Relaxed surfaces of Ge2GaAl2As3 (R3m)

Miller indices refer to the conventional cell with roughly a = 4.0 Å, c = 39.3 Å. A slab's termination, or an adsorbate's site, needn't be the most stable one. Unless it was free, the lattice is the bulk crystal's, which may come from another functional.

A (1 0 -1 16) slab (12 Al, 18 As, 6 Ga and 12 Ge atoms), relaxed in r2SCAN with the first 16 atoms held:
48
Lattice="4.014 0 0 0 22.72 0 0 0 24.0072" pbc="T T F"
Ge 0 1.431 10.989
Ge 2.007 2.845 10.996
As 0 7.11 10.989
Al 2.007 8.528 10.992
As 0 12.78 11.003
Al 2.007 14.206 10.995
As 0 18.456 11.009
Ga 2.007 19.889 10.991
Ga 0 0.006 13
Ge 2.007 4.267 12.998
Ge 0 5.682 13.006
As 2.007 9.947 12.998
Al 0 11.365 13.002
As 2.007 15.617 13.012
Al 0 17.043 13.004
As 2.007 21.293 13.018
Ge 0 18.298 6.658
As 0 1.263 6.76
As 0 6.96 6.795
As 0 12.652 6.798
Al 2.007 2.427 7.428
Ge 2.007 19.507 7.385
Al 2.007 8.124 7.463
Ga 2.007 13.84 7.482
Ge 0 0.03 8.947
Al 0 5.718 8.919
Al 0 11.419 8.921
Ga 0 17.14 8.897
As 2.007 4.299 8.977
As 2.007 9.984 9.005
As 2.007 15.68 9.03
Ge 2.007 21.338 8.964
As 0 1.455 15.017
Ge 0 7.116 15.018
Ge 2.007 8.531 15.05
As 0 12.829 15.001
As 0 18.492 15.008
Ga 2.007 2.882 15.067
Al 2.007 14.279 15.097
Al 2.007 19.925 15.087
Ge 0 10.962 16.533
Ga 0 5.259 16.626
Al 0 16.653 16.56
Al 0 22.32 16.554
As 2.007 15.476 17.234
As 2.007 21.154 17.218
As 2.007 4.056 17.26
Ge 2.007 9.764 17.291

A (11-20) slab (12 Al, 18 As, 6 Ga and 12 Ge atoms), relaxed in r2SCAN:
48
Lattice="6.9524 0 0 2.3175 13.1329 0 0 0 23.975" pbc="T T F"
Ge 6.816 12.477 6.643
As 2.262 5.774 6.743
As 4.583 9.063 6.742
As 6.894 2.464 6.765
Ge 6.676 0.148 7.444
Al 2.051 3.484 7.44
Al 4.365 6.771 7.43
Ga 6.696 10.09 7.411
Al 5.877 3.241 8.879
Al 1.249 6.516 8.866
Ga 3.568 9.784 8.888
Ge 5.923 13.103 8.918
As 3.564 2.433 9.017
As 5.878 5.693 8.994
As 8.193 8.964 8.985
Ge 3.605 12.255 8.982
As 7.021 2.448 10.935
As 2.38 5.708 10.939
Al 2.395 3.258 11.03
Al 4.712 6.521 11.024
As 4.708 8.971 10.951
Ga 7.035 9.805 11.017
Ge 7.035 12.283 10.963
Ge 2.399 13.109 10.993
Al 5.872 3.258 12.945
As 3.545 2.448 13.04
As 5.857 5.708 13.036
Al 1.236 6.521 12.951
As 8.184 8.971 13.024
Ga 3.558 9.805 12.958
Ge 3.558 12.283 13.012
Ge 5.875 13.109 12.982
As 7.04 2.433 14.958
As 2.402 5.693 14.981
As 4.717 8.964 14.99
Ge 7.082 12.255 14.993
Al 2.401 3.241 15.096
Al 4.725 6.516 15.109
Ga 7.045 9.784 15.087
Ge 2.446 13.103 15.057
Ge 3.2 0.148 16.531
Al 5.528 3.484 16.535
Al 7.842 6.771 16.545
Ga 3.22 10.09 16.564
As 3.418 2.464 17.21
As 5.739 5.774 17.232
As 8.06 9.063 17.233
Ge 3.34 12.477 17.332

A (11-23) slab (24 Al, 36 As, 12 Ga and 24 Ge atoms), relaxed in r2SCAN with the first 36 atoms held:
96
Lattice="13.3358 0 0 1.2082 13.8523 0 0 0 25.8438" pbc="T T F"
Ge 12.148 2.43 10.815
Ge 12.753 9.356 10.815
Ge 12.746 0.051 10.938
Ge 13.35 6.978 10.938
As 2.448 6.765 11.311
As 3.052 13.691 11.311
Al 3.051 4.386 11.435
Al 3.655 11.313 11.435
As 5.463 4.176 11.805
As 6.067 11.102 11.805
Al 6.08 1.796 11.93
Al 6.684 8.722 11.93
As 8.488 1.586 12.3
As 9.092 8.512 12.3
Ga 9.721 6.131 12.427
Ga 10.325 13.057 12.427
Ge 12.148 5.919 12.799
Ge 12.753 12.845 12.799
Ge 12.746 3.541 12.922
Ge 13.35 10.467 12.922
As 1.844 3.329 13.295
As 2.448 10.255 13.295
Al 2.447 0.95 13.419
Al 3.051 7.876 13.419
As 4.859 0.739 13.789
As 5.463 7.665 13.789
Al 6.08 5.285 13.914
Al 6.684 12.212 13.914
As 8.488 5.075 14.283
As 9.092 12.002 14.283
Ga 9.117 2.694 14.411
Ga 9.721 9.62 14.411
Ge 11.544 2.483 14.783
Ge 12.148 9.409 14.783
Ge 12.142 0.104 14.906
Ge 12.746 7.03 14.906
As 3.623 13.82 7.246
As 2.105 6.57 7.487
As 6.02 4.36 7.623
As 6.704 11.186 7.637
Ge 0.155 0.644 7.891
Al 3.634 4.729 7.989
Al 4.334 11.579 7.988
As 9.122 1.784 8.099
As 9.812 8.668 8.097
Al 6.751 2.178 8.413
Al 7.412 8.991 8.441
Ge 13.793 10.245 8.646
Ge 13.189 5.79 8.674
Ga 10.617 6.446 8.694
Ge 13.246 12.735 8.845
Ge 13.445 3.201 8.914
Ga 10.884 13.453 8.915
Al 3.418 7.78 9.312
As 2.896 10.197 9.334
Al 3.097 0.821 9.429
As 2.479 3.16 9.403
As 5.49 0.664 9.822
Al 6.661 5.257 9.849
As 5.92 7.613 9.777
Al 7.248 12.113 9.858
As 9.153 5.074 10.229
As 9.644 11.915 10.319
Ga 9.713 2.65 10.385
Ga 10.337 9.512 10.398
As 2.436 13.749 15.238
As 1.839 6.774 15.275
Al 2.401 4.368 15.496
Al 3.012 11.368 15.451
As 4.852 4.161 15.751
As 5.442 11.141 15.753
Al 5.295 1.735 16.035
Al 5.949 8.747 15.95
As 8.338 8.486 16.129
As 7.776 1.527 16.204
Ga 9.115 6.157 16.429
Ga 9.794 13.044 16.485
Ge 11.546 6.242 16.858
Ge 13.063 10.504 16.9
Ge 12.28 12.915 16.913
Ge 12.383 3.811 16.951
Al 2.841 8.162 16.995
Al 1.662 1.124 17.334
Al 5.858 5.56 17.448
As 1.402 3.564 17.534
As 2.075 10.393 17.493
Al 6.36 12.552 17.511
Ga 8.78 2.96 17.849
Ge 11.611 8.752 17.764
Ga 9.337 9.911 17.765
As 4.107 0.819 18.001
As 4.984 7.757 17.988
Ge 11.108 2.187 18.193
Ge 12.602 0.354 18.408
As 8.03 5.172 18.462
As 8.589 12.094 18.464

A (10-17) slab (8 Al, 12 As, 4 Ga and 8 Ge atoms), relaxed in r2SCAN with the first 12 atoms held:
32
Lattice="4.014 0 0 -2.007 15.4358 0 0 0 25.5891" pbc="T T F"
Ge 0 0.54 10.667
Ge 2.007 1.839 11.226
As 0 12.552 11.419
Ga 2.007 13.879 11.962
As 2.007 9.156 12.155
Al 0 10.472 12.704
As 0 5.768 12.885
Al 2.007 7.072 13.442
Ge 2.007 2.367 13.624
Ge 0 3.666 14.184
As 2.007 14.379 14.377
Ga 2.007 0.269 14.92
As 0 2.095 6.739
Al 2.007 2.905 7.854
Ge 0 0.073 8.186
As 2.007 10.599 8.233
Ge 0 14.084 8.262
As 0 7.308 8.992
Ga 0 11.646 9.063
Al 2.007 8.553 9.646
As 2.007 3.997 10.007
Al 0 5.406 10.408
As 0 11.075 15.123
Al 2.007 12.337 15.767
As 2.007 7.507 15.946
Al 0 8.835 15.921
Ge 0 4.424 16.549
Ga 0 2.15 17.337
As 2.007 0.778 17.432
Ge 2.007 5.513 17.572
Al 0 13.881 18.036
As 2.007 12.58 18.227
